Relaxed structures from a DFT study of the reaction O-H* + O-Mo(NtBu)2(NMe2)* → (O)2Mo(NtBu)2* + HNMe2 (later ligand exchange; following O-H* + Mo(NtBu)2(NMe2)2 → O-Mo(NtBu)2(NMe2)* + HNMe2; the grafted Mo is bonded to one O of the surface) on amorphous SiO2 with 4.1 OH per nm²

They can include metastable forms and reference structures, such as a clean host or a free molecule. Learned potentials proposed many of the starting structures, and made any amorphous part.

A slab (C8H28MoN2O60Si29), relaxed in r2SCAN+rVV10 with the first 34 atoms held:
128
Lattice="12.0481 0 0 -0.1842 12.0409 0 0 0 27.5" pbc="T T F"
H 6.495 8.504 6
H 1.397 2.37 6.221
H 5.891 4.253 6.189
H 11.44 11.547 6.236
O 0.269 11.59 6.618
O 0.771 2.226 6.933
O 8.161 3.645 7.092
H 10.634 4.226 7.212
Si 6.606 3.958 7.436
Si 6.571 8.685 7.449
Si 0.771 0.764 7.654
O 7.192 10.182 7.744
H 2.94 4.14 7.884
Si 9.444 3.98 8.027
O 5.941 2.668 8.148
O 7.549 7.546 8.092
O 5.076 8.57 8.086
O 2.237 0.405 8.21
O 6.488 5.182 8.481
O 9.145 0.083 8.704
O 11.695 0.874 8.784
O 9.067 5.368 8.81
O 3.884 10.753 8.875
O 9.703 2.679 8.951
Si 7.654 6.183 8.968
Si 7.948 10.878 9
Si 3.326 0.06 9.346
Si 10.2 1.178 9.301
Si 4.285 9.267 9.312
O 8.806 9.659 9.647
O 2.968 8.441 9.835
O 6.863 11.426 10.101
O 5.329 9.28 10.562
O 2.308 11.819 10.685
Si 3.02 4.289 9.317
O 3.028 5.886 9.432
O 4.467 1.164 9.655
Si 5.357 2.514 9.665
O 4.383 3.749 9.989
O 1.808 3.559 10.107
O 7.32 6.412 10.537
Si 2.847 7.011 10.543
O 6.502 2.61 10.816
O 10.334 1.105 10.901
O 1.377 6.774 11.188
Si 9.165 9.486 11.24
O 11.706 3.31 11.461
Si 1.274 3.298 11.615
O 4.117 7.017 11.565
O 10.612 10.042 11.64
O 8.997 3.212 11.707
O 8.982 7.965 11.718
Si 7.076 11.501 11.709
Si 10.418 2.421 11.849
Si 4.948 8.388 11.904
Si 7.59 2.442 12.004
Si 7.646 7.074 11.969
Si 1.986 0.262 12.139
O 7.946 0.867 12.055
O 8.119 10.352 12.115
O 1.892 1.898 12.19
O 0.324 11.745 12.386
O 6.386 7.972 12.493
O 1.688 4.571 12.562
Si 1.146 6.111 12.652
O 5.82 11.345 12.719
O 3.96 9.244 12.847
Si 11.38 10.618 12.945
O 7.941 6.044 13.175
O 11.684 6.099 13.238
O 2.728 11.593 13.276
O 10.673 1.959 13.358
O 7.13 2.788 13.518
O 1.923 7.184 13.607
O 0.091 9.321 13.553
H 3.484 3.755 13.912
Si 3.333 10.238 13.959
O 10.445 11.397 14.05
H 3.609 2.058 14.421
Si 1.118 8.378 14.395
Si 5.911 11.29 14.37
Si 10.337 0.905 14.539
C 3.765 3.092 14.728
Si 8.258 6.441 14.733
H 8.004 10.55 14.666
Si 11.228 6.377 14.795
O 9.765 7.053 14.783
O 6.22 0.739 14.938
O 8.756 1.042 14.863
Si 7.355 1.886 14.88
H 4.824 3.234 14.943
O 2.261 9.421 14.877
O 7.098 10.288 14.865
O 4.534 10.679 14.933
H 7.077 8.357 15.098
O 7.174 7.432 15.371
O 0.203 7.504 15.43
O 11.15 4.96 15.578
H 2.977 5.548 15.61
N 1.55 3.275 15.706
O 8.297 5.094 15.657
O 11.224 1.438 15.768
H 9.213 4.879 15.901
C 2.967 3.412 15.994
H 7.452 3.729 16.082
O 7.174 2.796 16.183
Mo 11.925 3.234 16.164
C 3.235 4.86 16.417
H 4.295 4.985 16.648
H 3.128 1.406 16.798
C 3.356 2.43 17.102
H 4.428 2.502 17.292
H 2.649 5.122 17.299
N 11.788 3.328 17.877
H 2.814 2.651 18.022
H 0.676 5.438 19.224
C 11.927 3.424 19.308
H 1.918 4.177 19.314
H 1.236 1.733 19.447
H 10.266 4.814 19.46
H 11.572 1.302 19.567
H 9.796 3.109 19.576
C 0.931 4.475 19.668
C 0.271 2.045 19.847
C 10.556 3.84 19.857
H 0.977 4.592 20.753
H 0.339 2.081 20.936
H 10.598 3.904 20.946

A slab (C8H28MoN2O60Si29), relaxed in r2SCAN+rVV10 with the first 34 atoms held:
128
Lattice="12.0481 0 0 -0.1842 12.0409 0 0 0 27.5" pbc="T T F"
H 6.495 8.504 6
H 1.397 2.37 6.221
H 5.891 4.253 6.189
H 11.44 11.547 6.236
O 0.269 11.59 6.618
O 0.771 2.226 6.933
O 8.161 3.645 7.092
H 10.634 4.226 7.212
Si 6.606 3.958 7.436
Si 6.571 8.685 7.449
Si 0.771 0.764 7.654
O 7.192 10.182 7.744
H 2.94 4.14 7.884
Si 9.444 3.98 8.027
O 5.941 2.668 8.148
O 7.549 7.546 8.092
O 5.076 8.57 8.086
O 2.237 0.405 8.21
O 6.488 5.182 8.481
O 9.145 0.083 8.704
O 11.695 0.874 8.784
O 9.067 5.368 8.81
O 3.884 10.753 8.875
O 9.703 2.679 8.951
Si 7.654 6.183 8.968
Si 7.948 10.878 9
Si 3.326 0.06 9.346
Si 10.2 1.178 9.301
Si 4.285 9.267 9.312
O 8.806 9.659 9.647
O 2.968 8.441 9.835
O 6.863 11.426 10.101
O 5.329 9.28 10.562
O 2.308 11.819 10.685
Si 3.019 4.289 9.318
O 3.024 5.885 9.433
O 4.466 1.165 9.656
Si 5.357 2.515 9.664
O 4.385 3.751 9.988
O 1.812 3.554 10.11
O 7.321 6.411 10.538
Si 2.847 7.011 10.544
O 6.506 2.614 10.81
O 10.334 1.104 10.901
O 1.38 6.774 11.196
Si 9.166 9.488 11.24
O 11.712 3.304 11.465
Si 1.281 3.296 11.619
O 4.119 7.017 11.564
O 10.615 10.041 11.64
O 9 3.214 11.704
O 8.982 7.966 11.719
Si 7.077 11.503 11.708
Si 10.419 2.421 11.848
Si 4.949 8.388 11.904
Si 7.591 2.446 12
Si 7.647 7.075 11.97
Si 1.988 0.259 12.141
O 7.943 0.871 12.054
O 8.122 10.356 12.114
O 1.899 1.896 12.198
O 0.326 11.744 12.39
O 6.387 7.974 12.493
O 1.695 4.567 12.566
Si 1.152 6.107 12.659
O 5.819 11.344 12.716
O 3.96 9.242 12.847
Si 11.381 10.615 12.946
O 7.942 6.047 13.178
O 11.69 6.092 13.245
O 2.732 11.592 13.278
O 10.666 1.957 13.358
O 7.129 2.799 13.512
O 1.927 7.18 13.615
O 0.092 9.319 13.555
Si 3.335 10.236 13.96
O 10.441 11.394 14.049
H 3.542 2.678 14.101
H 3.504 4.421 14.414
Si 1.121 8.376 14.398
Si 5.907 11.299 14.367
Si 10.323 0.902 14.535
Si 8.261 6.448 14.734
H 8.005 10.577 14.668
C 3.749 3.45 14.843
Si 11.233 6.374 14.801
O 9.771 7.05 14.785
O 6.199 0.756 14.924
O 8.74 1.034 14.851
Si 7.346 1.892 14.87
O 2.262 9.422 14.879
O 7.101 10.31 14.869
O 4.537 10.677 14.934
H 4.812 3.434 15.082
H 7.09 8.372 15.095
O 7.184 7.448 15.37
O 0.205 7.505 15.435
O 11.157 4.959 15.589
O 8.291 5.102 15.662
O 11.198 1.437 15.77
N 1.538 3.227 15.807
H 9.204 4.89 15.916
H 3.053 1.044 15.964
C 2.953 3.203 16.127
H 7.45 3.733 16.076
O 7.177 2.797 16.178
Mo 11.893 3.226 16.196
C 3.291 1.82 16.693
H 2.998 5.282 16.735
H 4.358 1.765 16.915
C 3.268 4.305 17.14
H 4.337 4.302 17.36
H 2.723 1.628 17.605
N 11.66 3.279 17.9
H 2.718 4.145 18.065
H 10.112 1.635 19.219
C 11.591 3.219 19.338
H 9.616 4.12 19.335
H 11.778 1.057 19.368
H 10.944 5.284 19.488
H 1.636 2.729 19.626
C 11.074 1.821 19.698
H 1.274 4.464 19.728
C 10.594 4.295 19.785
C 0.91 3.466 19.972
H 10.95 1.742 20.78
H 10.489 4.272 20.871
H 0.829 3.385 21.057

A slab (C8H28MoN2O60Si29), relaxed in r2SCAN+rVV10 with the first 34 atoms held:
128
Lattice="12.0481 0 0 -0.1842 12.0409 0 0 0 27.5" pbc="T T F"
H 6.495 8.504 6
H 1.397 2.37 6.221
H 5.891 4.253 6.189
H 11.44 11.547 6.236
O 0.269 11.59 6.618
O 0.771 2.226 6.933
O 8.161 3.645 7.092
H 10.634 4.226 7.212
Si 6.606 3.958 7.436
Si 6.571 8.685 7.449
Si 0.771 0.764 7.654
O 7.192 10.182 7.744
H 2.94 4.14 7.884
Si 9.444 3.98 8.027
O 5.941 2.668 8.148
O 7.549 7.546 8.092
O 5.076 8.57 8.086
O 2.237 0.405 8.21
O 6.488 5.182 8.481
O 9.145 0.083 8.704
O 11.695 0.874 8.784
O 9.067 5.368 8.81
O 3.884 10.753 8.875
O 9.703 2.679 8.951
Si 7.654 6.183 8.968
Si 7.948 10.878 9
Si 3.326 0.06 9.346
Si 10.2 1.178 9.301
Si 4.285 9.267 9.312
O 8.806 9.659 9.647
O 2.968 8.441 9.835
O 6.863 11.426 10.101
O 5.329 9.28 10.562
O 2.308 11.819 10.685
Si 3.019 4.288 9.318
O 3.025 5.885 9.432
O 4.466 1.165 9.656
Si 5.357 2.515 9.664
O 4.384 3.75 9.988
O 1.811 3.554 10.109
O 7.322 6.412 10.538
Si 2.847 7.01 10.543
O 6.506 2.613 10.809
O 10.333 1.103 10.901
O 1.379 6.774 11.193
Si 9.167 9.489 11.24
O 11.712 3.301 11.464
Si 1.28 3.296 11.618
O 4.12 7.016 11.563
O 10.614 10.044 11.642
O 9 3.213 11.704
O 8.983 7.967 11.719
Si 7.076 11.503 11.708
Si 10.419 2.419 11.85
Si 4.949 8.387 11.903
Si 7.591 2.446 11.999
Si 7.648 7.076 11.969
Si 1.989 0.26 12.141
O 7.941 0.871 12.056
O 8.122 10.356 12.114
O 1.901 1.897 12.198
O 0.326 11.747 12.392
O 6.388 7.974 12.493
O 1.692 4.568 12.563
Si 1.15 6.108 12.657
O 5.818 11.34 12.714
O 3.959 9.24 12.846
Si 11.38 10.619 12.949
O 7.943 6.046 13.176
O 11.688 6.094 13.243
O 2.732 11.591 13.277
O 10.667 1.957 13.36
O 7.127 2.801 13.51
O 1.925 7.181 13.612
O 0.091 9.323 13.558
H 3.547 2.818 14.036
Si 3.335 10.235 13.96
O 10.44 11.398 14.052
Si 1.12 8.377 14.397
Si 5.908 11.296 14.365
Si 10.323 0.906 14.54
H 3.495 4.539 14.455
Si 8.261 6.444 14.734
H 8.007 10.577 14.672
C 3.749 3.544 14.823
Si 11.233 6.374 14.8
O 9.77 7.049 14.786
O 6.198 0.755 14.918
O 8.739 1.042 14.853
Si 7.342 1.894 14.869
O 2.262 9.421 14.879
O 7.102 10.309 14.869
O 4.538 10.674 14.932
H 4.813 3.522 15.058
H 7.088 8.365 15.097
O 7.183 7.441 15.371
O 0.205 7.505 15.434
O 11.16 4.96 15.588
O 8.294 5.097 15.659
H 3.1 1.068 15.806
O 11.195 1.44 15.778
N 1.541 3.225 15.777
H 9.208 4.881 15.906
C 2.959 3.211 16.091
H 7.442 3.732 16.079
O 7.16 2.799 16.175
Mo 11.905 3.228 16.192
C 3.321 1.805 16.579
H 4.388 1.757 16.802
H 2.961 5.253 16.82
C 3.257 4.259 17.164
H 4.327 4.268 17.377
H 2.753 1.551 17.475
N 11.73 3.311 17.903
H 2.719 4.034 18.084
C 11.853 3.383 19.338
H 1.154 5.086 19.292
H 1.84 2.623 19.424
H 11.488 5.519 19.371
H 0.592 1.37 19.486
H 10.187 2.02 19.621
H 9.722 3.727 19.566
C 0.192 4.813 19.725
C 0.854 2.376 19.815
C 10.479 3.027 19.92
H 0.261 4.895 20.811
H 0.904 2.385 20.906
H 10.519 3.074 21.01

A slab (C8H28MoN2O60Si29), relaxed in r2SCAN+rVV10 with the first 34 atoms held:
128
Lattice="12.0481 0 0 -0.1842 12.0409 0 0 0 27.5" pbc="T T F"
H 6.495 8.504 6
H 1.397 2.37 6.221
H 5.891 4.253 6.189
H 11.44 11.547 6.236
O 0.269 11.59 6.618
O 0.771 2.226 6.933
O 8.161 3.645 7.092
H 10.634 4.226 7.212
Si 6.606 3.958 7.436
Si 6.571 8.685 7.449
Si 0.771 0.764 7.654
O 7.192 10.182 7.744
H 2.94 4.14 7.884
Si 9.444 3.98 8.027
O 5.941 2.668 8.148
O 7.549 7.546 8.092
O 5.076 8.57 8.086
O 2.237 0.405 8.21
O 6.488 5.182 8.481
O 9.145 0.083 8.704
O 11.695 0.874 8.784
O 9.067 5.368 8.81
O 3.884 10.753 8.875
O 9.703 2.679 8.951
Si 7.654 6.183 8.968
Si 7.948 10.878 9
Si 3.326 0.06 9.346
Si 10.2 1.178 9.301
Si 4.285 9.267 9.312
O 8.806 9.659 9.647
O 2.968 8.441 9.835
O 6.863 11.426 10.101
O 5.329 9.28 10.562
O 2.308 11.819 10.685
Si 3.018 4.288 9.317
O 3.024 5.884 9.432
O 4.467 1.164 9.656
Si 5.357 2.515 9.664
O 4.384 3.75 9.988
O 1.81 3.553 10.108
O 7.321 6.412 10.538
Si 2.846 7.01 10.543
O 6.506 2.614 10.809
O 10.335 1.104 10.902
O 1.378 6.777 11.192
Si 9.166 9.488 11.24
O 11.712 3.303 11.468
Si 1.28 3.295 11.618
O 4.119 7.016 11.563
O 10.614 10.042 11.641
O 9.001 3.213 11.707
O 8.982 7.966 11.72
Si 7.076 11.503 11.708
Si 10.42 2.419 11.852
Si 4.948 8.387 11.903
Si 7.591 2.446 11.999
Si 7.647 7.075 11.97
Si 1.988 0.259 12.142
O 7.943 0.871 12.053
O 8.121 10.356 12.115
O 1.9 1.896 12.197
O 0.326 11.745 12.391
O 6.386 7.973 12.493
O 1.695 4.57 12.56
Si 1.151 6.108 12.654
O 5.818 11.343 12.716
O 3.957 9.241 12.845
Si 11.38 10.617 12.947
O 7.941 6.046 13.177
O 11.688 6.094 13.239
O 2.732 11.591 13.278
O 10.668 1.957 13.362
O 7.125 2.797 13.51
O 1.925 7.181 13.61
O 0.09 9.32 13.556
Si 3.334 10.234 13.959
O 10.439 11.395 14.05
H 3.608 2.631 14.083
H 3.515 4.387 14.307
Si 1.119 8.376 14.396
Si 5.907 11.296 14.367
Si 10.321 0.901 14.539
Si 8.262 6.443 14.734
H 8.006 10.574 14.666
O 8.737 1.036 14.85
C 3.776 3.445 14.789
Si 11.234 6.371 14.796
O 9.771 7.047 14.785
O 6.196 0.753 14.924
Si 7.341 1.891 14.869
O 2.261 9.42 14.878
O 7.101 10.307 14.868
O 4.536 10.674 14.933
H 4.834 3.47 15.051
H 7.088 8.365 15.097
O 7.184 7.441 15.372
O 0.206 7.501 15.432
O 11.162 4.953 15.579
N 1.547 3.22 15.729
O 8.296 5.096 15.66
O 11.19 1.435 15.78
H 9.211 4.877 15.9
H 3.125 1.079 15.997
C 2.961 3.237 16.067
H 7.45 3.732 16.074
O 7.166 2.8 16.173
Mo 11.916 3.22 16.172
H 2.965 5.344 16.573
C 3.321 1.89 16.699
H 4.383 1.876 16.949
C 3.232 4.391 17.034
H 4.293 4.414 17.29
H 2.735 1.719 17.603
N 11.773 3.316 17.883
H 2.652 4.275 17.949
H 0.986 5.28 19.222
H 11.283 5.531 19.242
C 11.874 3.447 19.315
H 0.838 1.546 19.549
H 1.933 2.935 19.473
H 9.714 3.554 19.501
H 10.369 1.917 19.639
C 0.047 4.926 19.646
C 0.972 2.586 19.848
C 10.539 2.962 19.897
H 0.077 5.062 20.729
H 0.99 2.636 20.938
H 10.553 3.06 20.984
